Relaxed structures: P42/mnm MgF2(101) on Cmcm InPO4(010)

3 cells of MgF2(101) on 2 of InPO4(010), with [10-1] along [100]; the film is strained by −1.4% and −3.0% in the plane and +1.8% along its normal. The learned potential PET-MAD placed the film on the substrate, for up to three pairs of terminations. DFT then relaxed up to 6 Å on each side of the interface, with the rest of the substrate held and the rest of the film rigid, and the same atoms of each slab alone.

The interface (96 F, 20 In, 48 Mg, 80 O and 20 P atoms), relaxed in r2SCAN+rVV10:
264
Lattice="5.3292 0 0 0 13.5666 0 0 0 53.76" pbc="T T F"
O 3.401 3.789 6.957
O 3.394 6.385 6.953
O 3.401 10.573 6.957
O 3.394 13.168 6.953
P 2.889 5.087 7.587
P 2.889 11.87 7.587
O 1.306 5.084 7.841
O 1.306 11.868 7.841
In 5.055 3.429 8.494
In 5.054 6.747 8.494
In 5.055 10.212 8.494
In 5.054 13.53 8.494
O 1.202 1.693 8.648
O 1.202 8.476 8.648
O 3.814 1.696 8.7
O 3.814 8.479 8.7
O 3.697 5.09 8.956
O 3.697 11.873 8.956
P 2.501 1.695 9.579
P 2.501 8.478 9.579
O 2.547 0.417 10.379
O 2.547 2.973 10.378
O 2.547 7.201 10.379
O 2.547 9.756 10.378
O 0.037 3.777 10.535
O 0.035 6.397 10.534
O 0.037 10.56 10.535
O 0.035 13.181 10.534
P 0.006 5.087 11.296
P 0.006 11.87 11.296
O 1.273 5.088 12.201
O 4.056 5.088 12.201
O 1.273 11.871 12.201
O 4.056 11.871 12.201
In 2.665 0 12.436
In 2.665 3.392 12.436
In 2.665 6.783 12.436
In 2.665 10.175 12.436
O 1.273 1.696 12.671
O 4.056 1.696 12.671
O 1.273 8.479 12.671
O 4.056 8.479 12.671
P 0 1.696 13.58
P 0 8.479 13.58
O 0 0.405 14.367
O 0 2.986 14.367
O 0 7.189 14.367
O 0 9.77 14.367
O 2.665 3.797 14.478
O 2.665 6.378 14.478
O 2.665 10.58 14.478
O 2.665 13.161 14.478
P 2.665 5.088 15.265
P 2.665 11.871 15.265
O 1.392 5.088 16.174
O 3.937 5.088 16.174
O 1.392 11.871 16.174
O 3.937 11.871 16.174
In 0 0 16.409
In 0 3.392 16.409
In 0 6.783 16.409
In 0 10.175 16.409
O 1.392 1.696 16.644
O 3.937 1.696 16.644
O 1.392 8.479 16.644
O 3.937 8.479 16.644
P 2.665 1.696 17.552
P 2.665 8.479 17.552
O 2.665 0.405 18.339
O 2.665 2.986 18.339
O 2.665 7.189 18.339
O 2.665 9.77 18.339
O 0 3.797 18.45
O 0 6.378 18.45
O 0 10.58 18.45
O 0 13.161 18.45
P 0 5.088 19.237
P 0 11.871 19.237
O 1.273 5.088 20.146
O 4.056 5.088 20.146
O 1.273 11.871 20.146
O 4.056 11.871 20.146
In 2.665 0 20.381
In 2.665 3.392 20.381
In 2.665 6.783 20.381
In 2.665 10.175 20.381
O 1.273 1.696 20.616
O 4.056 1.696 20.616
O 1.273 8.479 20.616
O 4.056 8.479 20.616
P 5.328 8.551 21.491
P 0.002 1.717 21.567
O 5.318 9.951 22.077
O 0.042 0.442 22.388
O 5.302 3.005 22.359
O 2.602 3.984 22.398
O 2.667 6.563 22.408
O 0.02 7.383 22.437
O 2.755 13.112 22.392
O 2.584 10.57 22.494
P 2.72 5.266 23.193
P 2.849 11.881 23.248
O 4.091 5.289 23.942
In 0.468 10.226 24.031
O 4.212 11.78 23.999
O 1.496 5.318 24.189
O 1.634 11.941 24.294
In 0.111 3.647 24.415
O 4.128 9.029 24.422
In 0.069 0.013 24.466
In 5.308 6.954 24.465
O 1.619 8.423 24.634
O 1.266 1.835 24.681
O 3.402 0.523 24.805
O 3.533 2.993 24.938
P 2.731 1.774 25.329
P 3.012 8.607 25.426
O 3.601 7.212 25.822
F 0.374 4.511 26.402
O 2.689 9.681 26.436
F 0.155 13.224 26.554
O 2.492 1.733 26.82
F 3.042 4.32 27.337
F 2.599 12.591 27.332
F 4.996 8.667 27.383
F 1.915 7.414 27.532
Mg 1.429 0.416 27.96
Mg 1.467 5.19 27.959
Mg 3.844 7.206 28.069
Mg 1.337 9.245 28.066
Mg 3.872 11.509 28.07
Mg 3.651 2.724 28.16
F 0.054 1.776 28.549
F 0.271 10.873 28.642
F 0.033 6.169 28.801
F 2.835 10.207 28.957
F 2.739 1.379 29.169
F 2.81 5.96 29.181
F 1.437 3.906 29.655
F 4.009 12.515 29.788
F 1.3 13.065 29.79
F 4.101 3.57 29.871
F 4.04 8.074 29.87
F 1.314 8.509 29.923
Mg 0.292 2.566 30.553
Mg 0.207 7.085 30.643
Mg 0.252 11.655 30.599
Mg 2.882 0.283 30.708
Mg 2.876 4.833 30.709
Mg 2.888 9.362 30.716
F 4.475 1.211 31.415
F 4.468 10.293 31.439
F 1.802 10.792 31.437
F 1.765 1.667 31.511
F 4.403 5.784 31.502
F 1.71 6.165 31.518
F 0.323 3.514 32.373
F 0.298 8.022 32.438
F 0.309 12.543 32.413
F 2.978 3.935 32.455
F 2.956 8.497 32.466
F 2.982 12.988 32.458
Mg 4.513 0.333 33.246
Mg 1.848 2.594 33.246
Mg 4.513 4.855 33.246
Mg 1.848 7.116 33.246
Mg 4.513 9.377 33.246
Mg 1.848 11.638 33.246
F 0.738 1.222 34.039
F 3.405 1.703 34.041
F 0.738 5.744 34.039
F 3.405 6.226 34.041
F 0.738 10.266 34.039
F 3.405 10.748 34.041
F 1.908 3.484 35.023
F 4.575 3.966 35.025
F 1.908 8.006 35.023
F 4.575 8.488 35.025
F 1.908 12.529 35.023
F 4.575 13.011 35.025
Mg 0.8 0.333 35.817
Mg 3.465 2.594 35.817
Mg 0.8 4.855 35.817
Mg 3.465 7.116 35.817
Mg 0.8 9.377 35.817
Mg 3.465 11.638 35.817
F 2.355 1.222 36.611
F 5.022 1.703 36.612
F 2.355 5.744 36.611
F 5.022 6.226 36.612
F 2.355 10.266 36.611
F 5.022 10.748 36.612
F 3.525 3.484 37.594
F 0.862 3.966 37.596
F 3.525 8.006 37.594
F 0.862 8.488 37.596
F 3.525 12.529 37.594
F 0.862 13.011 37.596
Mg 2.417 0.333 38.389
Mg 5.082 2.594 38.388
Mg 2.417 4.855 38.389
Mg 5.082 7.116 38.388
Mg 2.417 9.377 38.389
Mg 5.082 11.638 38.388
F 3.972 1.222 39.182
F 1.31 1.703 39.183
F 3.972 5.744 39.182
F 1.31 6.226 39.183
F 3.972 10.266 39.182
F 1.31 10.748 39.183
F 5.142 3.484 40.165
F 2.479 3.966 40.167
F 5.142 8.006 40.165
F 2.479 8.488 40.167
F 5.142 12.529 40.165
F 2.479 13.011 40.167
Mg 4.034 0.333 40.96
Mg 1.369 2.594 40.959
Mg 4.034 4.855 40.96
Mg 1.369 7.116 40.959
Mg 4.034 9.377 40.96
Mg 1.369 11.638 40.959
F 0.259 1.222 41.753
F 2.926 1.703 41.755
F 0.259 5.744 41.753
F 2.926 6.226 41.755
F 0.259 10.266 41.753
F 2.926 10.748 41.755
F 1.406 3.466 42.753
F 4.073 3.979 42.752
F 1.406 7.988 42.753
F 4.073 8.502 42.752
F 1.406 12.51 42.753
F 4.073 13.024 42.752
Mg 0.311 0.315 43.541
Mg 2.975 2.61 43.543
Mg 0.311 4.837 43.541
Mg 2.975 7.133 43.543
Mg 0.311 9.359 43.541
Mg 2.975 11.655 43.543
F 1.893 1.191 44.274
F 4.56 1.734 44.273
F 1.893 5.713 44.274
F 4.56 6.256 44.273
F 1.893 10.235 44.274
F 4.56 10.778 44.273
F 3.029 3.446 45.398
F 0.364 4.003 45.398
F 3.029 7.968 45.398
F 0.364 8.525 45.398
F 3.029 12.49 45.398
F 0.364 13.047 45.398
Mg 1.978 0.454 46.088
Mg 4.644 2.47 46.086
Mg 1.978 4.976 46.088
Mg 4.644 6.992 46.086
Mg 1.978 9.498 46.088
Mg 4.644 11.514 46.086
F 3.52 1.166 46.895
F 0.857 1.761 46.896
F 3.52 5.688 46.895
F 0.857 6.284 46.896
F 3.52 10.21 46.895
F 0.857 10.806 46.896

The strained slab of P42/mnm MgF2(101) alone (96 F and 48 Mg atoms), relaxed in r2SCAN+rVV10:
144
Lattice="5.3292 0 0 0 13.5666 0 0 0 33.6" pbc="T T F"
F 2.403 3.541 7.017
F 5.067 4.169 7.017
F 2.403 8.064 7.016
F 5.067 8.692 7.016
F 2.403 12.586 7.016
F 5.067 13.214 7.016
Mg 1.295 0.344 7.807
Mg 3.96 2.844 7.808
Mg 1.295 4.866 7.808
Mg 3.96 7.367 7.808
Mg 1.295 9.388 7.807
Mg 3.96 11.889 7.807
F 2.92 1.304 8.495
F 0.255 1.882 8.496
F 2.92 5.827 8.496
F 0.255 6.404 8.496
F 2.921 10.348 8.495
F 0.254 10.927 8.496
F 4.04 3.571 9.626
F 1.374 4.14 9.626
F 4.04 8.093 9.626
F 1.375 8.662 9.626
F 4.04 12.615 9.626
F 1.375 13.184 9.626
Mg 2.971 0.482 10.352
Mg 0.306 2.706 10.352
Mg 2.971 5.004 10.352
Mg 0.306 7.228 10.352
Mg 2.971 9.526 10.352
Mg 0.306 11.75 10.352
F 4.551 1.319 11.138
F 1.886 1.868 11.139
F 4.551 5.841 11.138
F 1.887 6.391 11.138
F 4.551 10.363 11.138
F 1.886 10.912 11.139
F 0.338 3.583 12.155
F 3.002 4.128 12.155
F 0.338 8.105 12.155
F 3.003 8.65 12.155
F 0.338 12.627 12.155
F 3.003 13.172 12.155
Mg 4.582 0.463 12.941
Mg 1.917 2.724 12.941
Mg 4.582 4.986 12.941
Mg 1.917 7.247 12.941
Mg 4.582 9.508 12.941
Mg 1.917 11.769 12.941
F 0.807 1.353 13.735
F 3.474 1.834 13.736
F 0.807 5.875 13.735
F 3.474 6.356 13.736
F 0.807 10.397 13.735
F 3.474 10.878 13.736
F 1.977 3.615 14.718
F 4.643 4.097 14.72
F 1.977 8.137 14.718
F 4.643 8.619 14.72
F 1.977 12.659 14.718
F 4.643 13.141 14.72
Mg 0.869 0.463 15.513
Mg 3.533 2.724 15.512
Mg 0.869 4.986 15.513
Mg 3.533 7.247 15.512
Mg 0.869 9.508 15.513
Mg 3.533 11.769 15.512
F 2.424 1.353 16.306
F 5.091 1.834 16.308
F 2.424 5.875 16.306
F 5.091 6.356 16.308
F 2.424 10.397 16.306
F 5.091 10.878 16.308
F 3.594 3.615 17.289
F 0.931 4.097 17.291
F 3.594 8.137 17.289
F 0.931 8.619 17.291
F 3.594 12.659 17.289
F 0.931 13.141 17.291
Mg 2.486 0.463 18.084
Mg 5.15 2.724 18.084
Mg 2.486 4.986 18.084
Mg 5.15 7.247 18.084
Mg 2.486 9.508 18.084
Mg 5.15 11.769 18.084
F 4.04 1.353 18.877
F 1.378 1.834 18.879
F 4.04 5.875 18.877
F 1.378 6.356 18.879
F 4.04 10.397 18.877
F 1.378 10.878 18.879
F 5.21 3.615 19.86
F 2.548 4.097 19.862
F 5.21 8.137 19.86
F 2.548 8.619 19.862
F 5.21 12.659 19.86
F 2.548 13.141 19.862
Mg 4.103 0.463 20.655
Mg 1.438 2.724 20.655
Mg 4.103 4.986 20.655
Mg 1.438 7.247 20.655
Mg 4.103 9.508 20.655
Mg 1.438 11.769 20.655
F 0.328 1.353 21.448
F 2.995 1.834 21.45
F 0.328 5.875 21.448
F 2.995 6.356 21.45
F 0.328 10.397 21.448
F 2.995 10.878 21.45
F 1.475 3.596 22.448
F 4.142 4.11 22.447
F 1.475 8.118 22.448
F 4.142 8.632 22.447
F 1.475 12.64 22.448
F 4.142 13.154 22.447
Mg 0.379 0.445 23.237
Mg 3.044 2.741 23.238
Mg 0.379 4.967 23.237
Mg 3.044 7.263 23.238
Mg 0.379 9.49 23.237
Mg 3.044 11.785 23.238
F 1.962 1.321 23.969
F 4.628 1.865 23.969
F 1.962 5.843 23.969
F 4.628 6.387 23.969
F 1.962 10.366 23.969
F 4.628 10.909 23.969
F 3.097 3.577 25.094
F 0.433 4.134 25.094
F 3.097 8.099 25.094
F 0.433 8.656 25.094
F 3.097 12.621 25.094
F 0.433 13.178 25.094
Mg 2.047 0.585 25.783
Mg 4.713 2.601 25.781
Mg 2.047 5.107 25.783
Mg 4.713 7.123 25.781
Mg 2.047 9.629 25.783
Mg 4.713 11.645 25.781
F 3.589 1.296 26.59
F 0.925 1.892 26.591
F 3.589 5.819 26.59
F 0.925 6.414 26.591
F 3.589 10.341 26.59
F 0.925 10.936 26.591
